Relaxed structures: Sb(0001) on SrO-ended SrTiO3(001) (cubic perovskite structure)

The metal film is strained to fit the substrate, and the learned potential PET-MAD placed it. DFT then relaxed the substrate's upper half and the film's two nearest planes, with the rest of the film rigid.

The substrate's slab alone (72 O, 24 Sr and 24 Ti atoms), relaxed in r2SCAN+rVV10:
120
Lattice="-7.7941 0 0 -3.8971 -15.5882 0 0 0 33.1262" pbc="T T F"
O -7.84 -13.677 5.501
O -3.943 -13.677 5.501
O -9.785 -11.732 5.5
O -5.888 -11.732 5.5
O -7.84 -9.78 5.501
O -3.943 -9.78 5.501
O -5.888 -7.835 5.5
O -1.991 -7.835 5.5
O -7.84 -5.883 5.501
O -3.943 -5.883 5.501
O -5.888 -3.937 5.5
O -1.991 -3.937 5.5
O -7.84 -1.986 5.501
O -3.943 -1.986 5.501
O -5.888 -0.04 5.5
O -1.991 -0.04 5.5
Ti -9.695 -13.591 5.595
Ti -5.798 -13.591 5.595
Ti -9.695 -9.694 5.595
Ti -5.798 -9.694 5.595
Ti -5.798 -5.797 5.595
Ti -1.901 -5.797 5.595
Ti -5.798 -1.9 5.595
Ti -1.901 -1.9 5.595
Sr -11.678 -15.573 7.338
Sr -7.781 -15.573 7.338
Sr -7.781 -11.676 7.338
Sr -3.884 -11.676 7.338
Sr -7.781 -7.779 7.338
Sr -3.884 -7.779 7.338
Sr -7.781 -3.882 7.338
Sr -3.884 -3.882 7.338
O -9.754 -13.649 7.431
O -5.857 -13.649 7.431
O -9.754 -9.752 7.431
O -5.857 -9.752 7.431
O -5.857 -5.855 7.431
O -1.96 -5.855 7.431
O -5.857 -1.958 7.431
O -1.96 -1.958 7.431
Ti -9.743 -13.64 9.405
O -7.794 -13.64 9.405
Ti -5.846 -13.64 9.405
O -3.897 -13.64 9.405
O -9.743 -11.691 9.405
O -5.846 -11.691 9.405
Ti -9.743 -9.743 9.405
O -7.794 -9.743 9.405
Ti -5.846 -9.743 9.405
O -3.897 -9.743 9.405
O -5.846 -7.794 9.405
O -1.949 -7.794 9.405
O -7.794 -5.846 9.405
Ti -5.846 -5.846 9.405
O -3.897 -5.846 9.405
Ti -1.949 -5.846 9.405
O -5.846 -3.897 9.405
O -1.949 -3.897 9.405
O -7.794 -1.948 9.405
Ti -5.846 -1.948 9.405
O -3.897 -1.948 9.405
Ti -1.949 -1.948 9.405
O -5.846 0 9.405
O -1.949 0 9.405
O -9.744 -13.64 11.323
O -5.847 -13.64 11.323
Sr -7.795 -11.692 11.269
Sr -3.898 -11.692 11.269
O -9.744 -9.743 11.323
O -5.847 -9.743 11.323
Sr -7.795 -7.795 11.269
Sr -3.898 -7.795 11.269
O -5.847 -5.846 11.323
O -1.95 -5.846 11.323
Sr -7.795 -3.898 11.269
Sr -3.898 -3.898 11.269
O -5.847 -1.949 11.323
O -1.95 -1.949 11.323
Sr -3.898 -0.001 11.269
Sr -0.001 -0.001 11.269
Ti -9.743 -13.641 13.334
O -7.795 -13.64 13.283
Ti -5.846 -13.641 13.334
O -3.898 -13.64 13.283
O -9.744 -11.692 13.283
O -5.846 -11.692 13.283
Ti -9.743 -9.744 13.334
O -7.795 -9.743 13.283
Ti -5.846 -9.744 13.334
O -3.898 -9.743 13.283
O -5.846 -7.795 13.283
O -1.949 -7.795 13.283
O -7.795 -5.846 13.283
Ti -5.846 -5.847 13.334
O -3.898 -5.846 13.283
Ti -1.949 -5.847 13.334
O -5.847 -3.898 13.283
O -1.949 -3.898 13.283
O -7.795 -1.949 13.283
Ti -5.846 -1.95 13.334
O -3.898 -1.949 13.283
Ti -1.949 -1.95 13.334
O -5.846 -0.001 13.283
O -1.95 -0.001 13.283
Sr -7.795 -11.693 15.026
Sr -3.898 -11.693 15.026
Sr -7.795 -7.796 15.026
Sr -3.898 -7.796 15.026
Sr -7.795 -3.899 15.026
Sr -3.898 -3.899 15.026
Sr -3.898 -0.002 15.026
Sr -0.001 -0.002 15.026
O -9.743 -13.64 15.232
O -5.846 -13.64 15.232
O -9.743 -9.743 15.232
O -5.846 -9.743 15.232
O -5.846 -5.846 15.232
O -1.949 -5.846 15.232
O -5.846 -1.949 15.232
O -1.949 -1.949 15.232

The strained film alone (42 Sb atoms), relaxed in r2SCAN+rVV10:
42
Lattice="-7.7941 0 0 -3.8971 -15.5882 0 0 0 33.1262" pbc="T T F"
Sb -7.295 -15.335 17.422
Sb -3.398 -13.108 17.422
Sb -7.295 -10.881 17.422
Sb -3.398 -8.654 17.422
Sb -7.295 -6.427 17.422
Sb -3.398 -4.2 17.422
Sb -7.295 -1.973 17.422
Sb -4.703 -15.332 18.882
Sb -8.6 -13.105 18.882
Sb -4.703 -10.878 18.882
Sb -8.6 -8.651 18.882
Sb -4.703 -6.424 18.882
Sb -8.6 -4.197 18.882
Sb -4.703 -1.97 18.882
Sb -9.913 -15.34 21.1
Sb -6.016 -13.113 21.1
Sb -9.913 -10.886 21.1
Sb -6.016 -8.659 21.1
Sb -2.119 -6.432 21.1
Sb -6.016 -4.205 21.1
Sb -2.119 -1.979 21.1
Sb -7.315 -15.34 22.611
Sb -3.418 -13.113 22.611
Sb -7.315 -10.886 22.611
Sb -3.418 -8.659 22.611
Sb -7.315 -6.432 22.611
Sb -3.418 -4.205 22.611
Sb -7.315 -1.979 22.611
Sb -4.717 -15.34 24.882
Sb -8.614 -13.113 24.882
Sb -4.717 -10.886 24.882
Sb -8.614 -8.659 24.882
Sb -4.717 -6.433 24.882
Sb -8.614 -4.206 24.882
Sb -4.717 -1.979 24.882
Sb -9.913 -15.34 26.392
Sb -6.016 -13.113 26.392
Sb -9.913 -10.886 26.392
Sb -6.016 -8.659 26.392
Sb -2.119 -6.432 26.392
Sb -6.016 -4.205 26.392
Sb -2.119 -1.979 26.392
